Relaxed structures: I4/mmm In(101) on P63/mmc SrIn2P2(0001)

13 cells of In(101) on 9 of SrIn2P2(0001), with [35-3] along [11-20]; the film is strained by +3.4% and +2.7% in the plane and −5.1% along its normal. The learned potential PET-MAD placed the film on the substrate, for up to three pairs of terminations. DFT then relaxed up to 6 Å on each side of the interface, with the rest of the substrate held and the rest of the film rigid, and the same atoms of each slab alone.

The interface (In119P54Sr27), relaxed in r2SCAN+rVV10:
200
Lattice="12.3227 0 0 -6.1614 10.6718 0 0 0 50.4" pbc="T T F"
In 2.053 1.188 6.709
In 6.161 1.188 6.709
In 10.269 1.188 6.709
In 0 4.745 6.709
In 4.107 4.745 6.709
In 8.215 4.745 6.709
In -2.054 8.302 6.709
In 2.053 8.302 6.709
In 6.161 8.302 6.709
P 0 2.374 7.921
P 4.108 2.374 7.921
P 8.215 2.374 7.921
P -2.054 5.932 7.921
P 2.054 5.932 7.921
P 6.161 5.932 7.921
P -4.108 9.489 7.921
P 0 9.489 7.921
P 4.108 9.489 7.921
Sr 0 0.002 9.848
Sr 4.108 0.002 9.848
Sr 8.215 0.002 9.848
Sr -2.054 3.559 9.848
Sr 2.054 3.559 9.848
Sr 6.162 3.559 9.848
Sr -4.107 7.116 9.848
Sr 0 7.116 9.848
Sr 4.108 7.116 9.848
P 2.054 1.186 11.831
P 6.161 1.186 11.831
P 10.269 1.186 11.831
P 0 4.743 11.831
P 4.108 4.743 11.831
P 8.215 4.743 11.831
P -2.054 8.3 11.831
P 2.054 8.3 11.831
P 6.161 8.3 11.831
In 0 2.372 12.965
In 4.108 2.372 12.965
In 8.215 2.372 12.965
In -2.054 5.929 12.965
In 2.054 5.929 12.965
In 6.161 5.929 12.965
In -4.108 9.486 12.965
In 0 9.486 12.965
In 4.108 9.486 12.965
In 0 2.372 15.744
In 4.108 2.372 15.744
In 8.215 2.372 15.744
In -2.054 5.929 15.744
In 2.054 5.929 15.744
In 6.161 5.929 15.744
In -4.108 9.486 15.744
In 0 9.486 15.744
In 4.108 9.486 15.744
P 2.054 1.186 16.879
P 6.161 1.186 16.879
P 10.269 1.186 16.879
P 0 4.743 16.879
P 4.108 4.743 16.879
P 8.215 4.743 16.879
P -2.054 8.3 16.879
P 2.054 8.3 16.879
P 6.161 8.3 16.879
Sr 0 0 18.825
Sr 4.108 0 18.825
Sr 8.215 0 18.825
Sr -2.054 3.557 18.825
Sr 2.054 3.557 18.825
Sr 6.161 3.557 18.825
Sr -4.108 7.114 18.825
Sr 0 7.114 18.825
Sr 4.108 7.114 18.825
P 0 2.372 20.771
P 4.108 2.372 20.771
P 8.215 2.372 20.771
P -2.054 5.929 20.771
P 2.054 5.929 20.771
P 6.161 5.929 20.771
P -4.108 9.486 20.771
P 0 9.486 20.771
P 4.108 9.486 20.771
In 2.054 1.186 21.905
In 6.161 1.186 21.905
In 10.269 1.186 21.905
In 0 4.743 21.905
In 4.108 4.743 21.905
In 8.215 4.743 21.905
In -2.054 8.3 21.905
In 2.054 8.3 21.905
In 6.161 8.3 21.905
In 2.054 1.186 24.684
In 6.161 1.186 24.684
In 10.269 1.186 24.684
In 0 4.743 24.684
In 4.108 4.743 24.684
In 8.215 4.743 24.684
In -2.054 8.3 24.684
In 2.054 8.3 24.684
In 6.161 8.3 24.684
P 0 2.372 25.819
P 4.108 2.372 25.819
P 8.215 2.372 25.819
P -2.054 5.929 25.819
P 2.054 5.929 25.819
P 6.161 5.929 25.819
P -4.108 9.486 25.819
P 0 9.486 25.819
P 4.108 9.486 25.819
Sr -2.045 3.555 27.749
Sr 6.153 3.569 27.747
Sr 2.045 10.665 27.748
Sr 2.063 3.555 27.765
Sr -4.112 7.122 27.768
Sr -0.001 7.104 27.771
Sr 4.101 7.126 27.765
Sr -6.153 10.669 27.771
Sr -2.06 10.663 27.773
P 6.147 1.193 29.676
P 10.269 1.171 29.667
P 0.026 4.731 29.708
P 8.213 4.75 29.659
P 4.097 4.774 29.698
P 2.041 8.296 29.713
P 2.063 1.184 29.778
P -2.054 8.288 29.769
P 6.155 8.304 29.751
In 8.213 2.375 30.751
In -0.023 2.374 30.876
In 4.124 2.421 30.874
In -2.05 5.878 30.859
In 6.156 5.917 30.892
In 0.014 9.501 30.89
In 4.079 9.492 30.893
In 2.054 5.942 30.977
In -4.114 9.469 30.966
In 4.154 6.523 33.327
In 1.6 3.942 33.384
In 0.569 7.441 33.376
In 5.697 0.095 33.531
In 2.502 0.777 33.479
In 11.447 1.513 33.548
In 5.073 3.255 33.496
In -1.625 4.818 33.529
In 7.566 5.715 33.499
In -2.622 8.209 33.481
In 6.314 9.052 33.461
In 2.825 9.92 33.507
In 8.218 2.466 33.572
In 3.479 4.705 35.913
In 2.6 7.863 35.906
In 1.068 2.239 36.049
In 10.15 3.033 36.049
In 6.811 3.897 36.045
In 0.287 5.555 35.966
In 5.92 7.056 35.983
In -0.692 8.817 36.038
In 4.864 10.285 36.05
In 7.733 0.576 36.05
In 4.35 1.483 36.071
In -3.005 6.344 36.054
In -4.082 9.568 36.056
In 0.674 0.296 38.564
In 9.679 1.117 38.564
In 6.362 1.938 38.564
In 3.044 2.759 38.564
In -0.274 3.58 38.564
In 8.732 4.401 38.564
In 5.414 5.222 38.564
In 2.096 6.043 38.564
In -1.221 6.863 38.564
In 7.784 7.684 38.564
In 4.466 8.505 38.564
In 1.148 9.326 38.564
In -2.169 10.147 38.564
In 5.904 0.003 41.073
In 2.586 0.824 41.073
In -0.731 1.645 41.073
In 8.274 2.466 41.073
In 4.956 3.287 41.073
In 1.638 4.108 41.073
In -1.679 4.929 41.073
In 7.326 5.75 41.073
In 4.008 6.571 41.073
In 0.69 7.391 41.073
In -2.627 8.212 41.073
In 6.378 9.033 41.073
In 3.06 9.854 41.073
In 7.811 0.548 43.701
In 4.493 1.369 43.701
In 1.175 2.19 43.701
In 10.18 3.011 43.701
In 6.863 3.832 43.701
In 3.545 4.653 43.701
In 0.228 5.474 43.701
In -3.09 6.295 43.701
In 5.915 7.115 43.701
In 2.597 7.936 43.701
In -0.72 8.757 43.701
In -4.038 9.578 43.701
In 4.967 10.399 43.701

The strained slab of I4/mmm In(101) alone (In65), relaxed in r2SCAN+rVV10:
65
Lattice="12.3227 0 0 -6.1614 10.6718 0 0 0 24" pbc="T T F"
In 5.898 0.02 6.869
In 2.587 0.839 6.87
In -0.738 1.66 6.871
In 8.271 2.477 6.865
In 4.953 3.303 6.872
In 1.633 4.115 6.874
In -1.685 4.947 6.87
In 7.319 5.768 6.871
In 4.002 6.582 6.872
In 0.683 7.4 6.869
In -2.632 8.227 6.867
In 6.372 9.051 6.875
In 3.055 9.858 6.865
In 7.775 0.566 9.49
In 4.463 1.388 9.495
In 1.138 2.197 9.498
In 10.147 3.026 9.493
In 6.843 3.852 9.493
In 3.515 4.663 9.495
In 0.198 5.486 9.494
In -3.118 6.314 9.495
In 5.878 7.132 9.495
In 2.554 7.948 9.498
In -0.757 8.776 9.492
In -4.076 9.596 9.494
In 4.92 10.412 9.494
In 0.66 0.293 11.997
In 9.666 1.114 11.997
In 6.348 1.935 11.997
In 3.03 2.756 11.997
In -0.287 3.577 11.997
In 8.718 4.398 11.997
In 5.4 5.219 11.997
In 2.082 6.04 11.997
In -1.235 6.86 11.997
In 7.77 7.681 11.997
In 4.452 8.502 11.997
In 1.134 9.323 11.997
In -2.183 10.144 11.997
In 5.89 0 14.507
In 2.572 0.821 14.507
In -0.745 1.642 14.507
In 8.26 2.463 14.507
In 4.942 3.284 14.507
In 1.624 4.105 14.507
In -1.693 4.926 14.507
In 7.312 5.747 14.507
In 3.994 6.568 14.507
In 0.676 7.388 14.507
In -2.641 8.209 14.507
In 6.364 9.03 14.507
In 3.046 9.851 14.507
In 7.797 0.545 17.135
In 4.479 1.366 17.135
In 1.162 2.187 17.135
In 10.167 3.008 17.135
In 6.849 3.829 17.135
In 3.531 4.65 17.135
In 0.214 5.471 17.135
In -3.104 6.292 17.135
In 5.901 7.112 17.135
In 2.583 7.933 17.135
In -0.734 8.754 17.135
In -4.052 9.575 17.135
In 4.953 10.396 17.135
